Relaxed structures: In0.125Al0.5625Ga0.3125N/GaN on In0.1875Ga0.8125N(0001)

Each layer is strained to the substrate's lattice, and an alloy is one quasirandom cell.

Bulk In0.125Al0.5625Ga0.3125N, strained in its (0001) plane (In0.125Al0.5625Ga0.3125N), relaxed in r2SCAN+rVV10:
{"group": "Cm", "cell": {"a": 11.258, "b": 6.5, "c": 10.153, "beta": 90.0}, "sites": [["Al", "2a", 0.1664, 0.5, 0.8734], ["Al", "2a", 0.3324, 0.5, 0.1238], ["Al", "2a", 0.3354, 0, 0.1216], ["Al", "4b", 0.0821, 0.2498, 0.6259], ["Al", "4b", 0.0828, 0.2544, 0.1199], ["Al", "4b", 0.4186, 0.2507, 0.3665], ["Ga", "2a", 0.1641, 0, 0.8775], ["Ga", "2a", 0.1654, 0.5, 0.3718], ["Ga", "2a", 0.3352, 0.5, 0.6196], ["Ga", "4b", 0.4167, 0.2533, 0.8788], ["In", "2a", 0.1647, 0, 0.368], ["In", "2a", 0.3364, 0, 0.6232], ["N", "2a", 0.1535, 0, 0.5785], ["N", "2a", 0.1627, 0.5, 0.5679], ["N", "2a", 0.1658, 0, 0.0733], ["N", "2a", 0.1676, 0.5, 0.0615], ["N", "2a", 0.3298, 0.5, 0.8152], ["N", "2a", 0.3332, 0, 0.8329], ["N", "2a", 0.3358, 0.5, 0.3118], ["N", "2a", 0.3463, 0, 0.3098], ["N", "4b", 0.0759, 0.2672, 0.3041], ["N", "4b", 0.0836, 0.2566, 0.815], ["N", "4b", 0.4165, 0.2527, 0.071], ["N", "4b", 0.4265, 0.265, 0.5541]]}

A superlattice of the two layers (15 Al, 30 Ga, 3 In and 48 N atoms), relaxed in r2SCAN:
96
Lattice="6.5 0 0 -3.25 5.6292 0 0 0 30.6156" pbc="T T T"
N 1.633 0.943 0.717
N 4.873 0.932 0.674
N 0.012 3.76 0.665
N 3.244 3.754 0.674
Al -0.018 1.894 1.199
Al 3.277 1.892 1.233
Al -1.619 4.667 1.199
Al 1.626 4.692 1.231
N -0.129 1.923 3.068
N 3.379 1.951 3.137
N -1.649 4.556 3.068
N 1.657 4.709 3.143
In 1.607 0.928 3.73
Al 4.898 0.944 3.715
Al 3.267 3.77 3.715
Ga -0.013 3.745 3.75
N 5.019 0.909 5.617
N 3.296 3.892 5.617
N -0.04 3.73 5.745
N 1.496 0.864 5.863
Al -0.012 1.869 6.348
In 3.279 1.893 6.327
Al -1.637 4.684 6.348
Ga 1.64 4.7 6.286
N -0.019 1.917 8.266
N -1.599 4.654 8.266
N 1.587 4.669 8.27
N 3.247 1.874 8.454
Ga 1.597 0.922 8.91
Ga 4.887 0.919 8.92
Al -0.005 3.75 8.872
Ga 3.239 3.773 8.92
N 0.006 3.757 10.786
N 1.611 0.93 10.894
N 4.883 0.919 10.866
N 3.238 3.769 10.866
Al -0.024 1.891 11.383
Al 3.269 1.888 11.375
Al -1.624 4.663 11.383
Al 1.62 4.688 11.416
N -0.134 1.918 13.257
N 3.378 1.95 13.266
N -1.656 4.554 13.257
N 1.657 4.71 13.327
In 1.625 0.938 13.896
Al 4.871 0.954 13.891
Ga -0.011 3.747 13.914
Al 3.261 3.741 13.891
N 4.873 0.941 15.813
N 3.251 3.75 15.813
N -0.003 3.751 15.88
N 1.623 0.937 16.027
Ga -0.022 1.879 16.51
Ga 3.268 1.887 16.499
Ga -1.634 4.671 16.51
Ga 1.632 4.695 16.458
N 1.628 4.693 18.435
N -0.012 1.88 18.468
N 3.261 1.883 18.461
N -1.628 4.679 18.468
Ga 1.625 0.938 19.042
Ga 4.874 0.935 19.068
Ga 0.003 3.755 19.061
Ga 3.246 3.754 19.068
N 1.626 0.939 21.014
N 4.874 0.935 21.028
N 0.003 3.755 21.025
N 3.247 3.754 21.028
Ga 0.002 1.876 21.623
Ga 3.248 1.875 21.625
Ga -1.624 4.693 21.623
Ga 1.625 4.691 21.633
N 0.001 1.877 23.588
N 3.25 1.876 23.59
N -1.624 4.692 23.588
N 1.625 4.691 23.596
Ga 1.625 0.938 24.193
Ga 4.876 0.94 24.192
Ga -0.001 3.752 24.194
Ga 3.252 3.753 24.192
N 1.626 0.939 26.158
N 4.876 0.941 26.157
N -0.001 3.752 26.16
N 3.253 3.753 26.158
Ga 0.002 1.876 26.764
Ga 3.25 1.876 26.761
Ga -1.625 4.693 26.764
Ga 1.627 4.692 26.753
N 0.004 1.875 28.731
N 3.25 1.876 28.726
N -1.624 4.695 28.731
N 1.628 4.693 28.712
Ga 1.63 0.941 29.347
Ga 4.874 0.934 29.326
Ga 0.008 3.757 29.322
Ga 3.246 3.754 29.326

A superlattice of the two layers (13 Al, 31 Ga, 4 In and 48 N atoms), relaxed in r2SCAN:
96
Lattice="6.5 0 0 -3.25 5.6292 0 0 0 30.6156" pbc="T T T"
N -0.131 1.924 0.585
N -1.649 4.554 0.585
N 3.383 1.953 0.659
N 1.657 4.71 0.667
In 1.608 0.928 1.224
Al 4.899 0.944 1.219
Al 3.267 3.771 1.219
Ga -0.011 3.746 1.252
N 5.022 0.909 3.112
N 3.298 3.894 3.112
N -0.038 3.731 3.239
N 1.498 0.865 3.354
Al -0.009 1.87 3.835
In 3.28 1.894 3.807
Al -1.635 4.686 3.834
Ga 1.643 4.701 3.772
N -0.017 1.918 5.745
N -1.598 4.656 5.745
N 1.591 4.671 5.746
N 3.25 1.876 5.928
Al -0.001 3.752 6.337
Ga 1.601 0.924 6.38
Ga 4.888 0.921 6.391
Ga 3.242 3.772 6.391
N 0.011 3.759 8.238
N 4.885 0.922 8.334
N 3.241 3.769 8.334
N 1.618 0.934 8.357
Al -0.018 1.9 8.831
Al 3.273 1.89 8.847
Al -1.614 4.664 8.831
Al 1.618 4.687 8.869
N -0.127 1.933 10.692
N 3.38 1.951 10.746
N -1.64 4.553 10.692
N 1.651 4.706 10.769
In 1.61 0.93 11.337
Al 4.898 0.946 11.323
Al 3.269 3.768 11.323
Ga -0.01 3.747 11.382
N 5.019 0.91 13.218
N 3.297 3.892 13.218
N -0.036 3.732 13.367
N 1.501 0.867 13.463
Al -0.011 1.866 13.945
In 3.283 1.896 13.93
Al -1.64 4.687 13.945
Ga 1.648 4.704 13.892
N -0.021 1.875 15.852
N -1.637 4.673 15.852
N 1.626 4.692 15.872
N 3.248 1.875 16.053
Ga 1.596 0.922 16.499
Ga 4.885 0.928 16.531
Ga -0.007 3.749 16.475
Ga 3.246 3.767 16.531
N -0.003 3.751 18.445
N 1.609 0.929 18.461
N 4.882 0.929 18.48
N 3.246 3.763 18.48
Ga 3.243 1.873 19.045
Ga -0.001 1.877 19.068
Ga -1.625 4.689 19.068
Ga 1.618 4.687 19.073
N -0.001 1.878 21.023
N 3.247 1.875 21.011
N -1.624 4.689 21.023
N 1.62 4.688 21.028
Ga 1.625 0.938 21.617
Ga 4.872 0.939 21.616
Ga 3.249 3.749 21.616
Ga -0.003 3.751 21.626
N 1.624 0.938 23.575
N 4.874 0.94 23.575
N -0.002 3.751 23.582
N 3.251 3.751 23.575
Ga 0.001 1.874 24.176
Ga 3.248 1.875 24.174
Ga -1.627 4.693 24.176
Ga 1.626 4.691 24.167
N 0.003 1.874 26.137
N 3.248 1.875 26.132
N -1.626 4.695 26.137
N 1.628 4.692 26.12
Ga 1.629 0.94 26.748
Ga 4.873 0.934 26.724
Ga 0.006 3.757 26.718
Ga 3.245 3.753 26.724
N 1.634 0.943 28.723
N 4.872 0.931 28.678
N 0.014 3.761 28.669
N 3.243 3.754 28.678
Ga -0.018 1.893 29.266
Ga 3.275 1.891 29.303
Ga -1.619 4.667 29.266
Ga 1.626 4.691 29.304
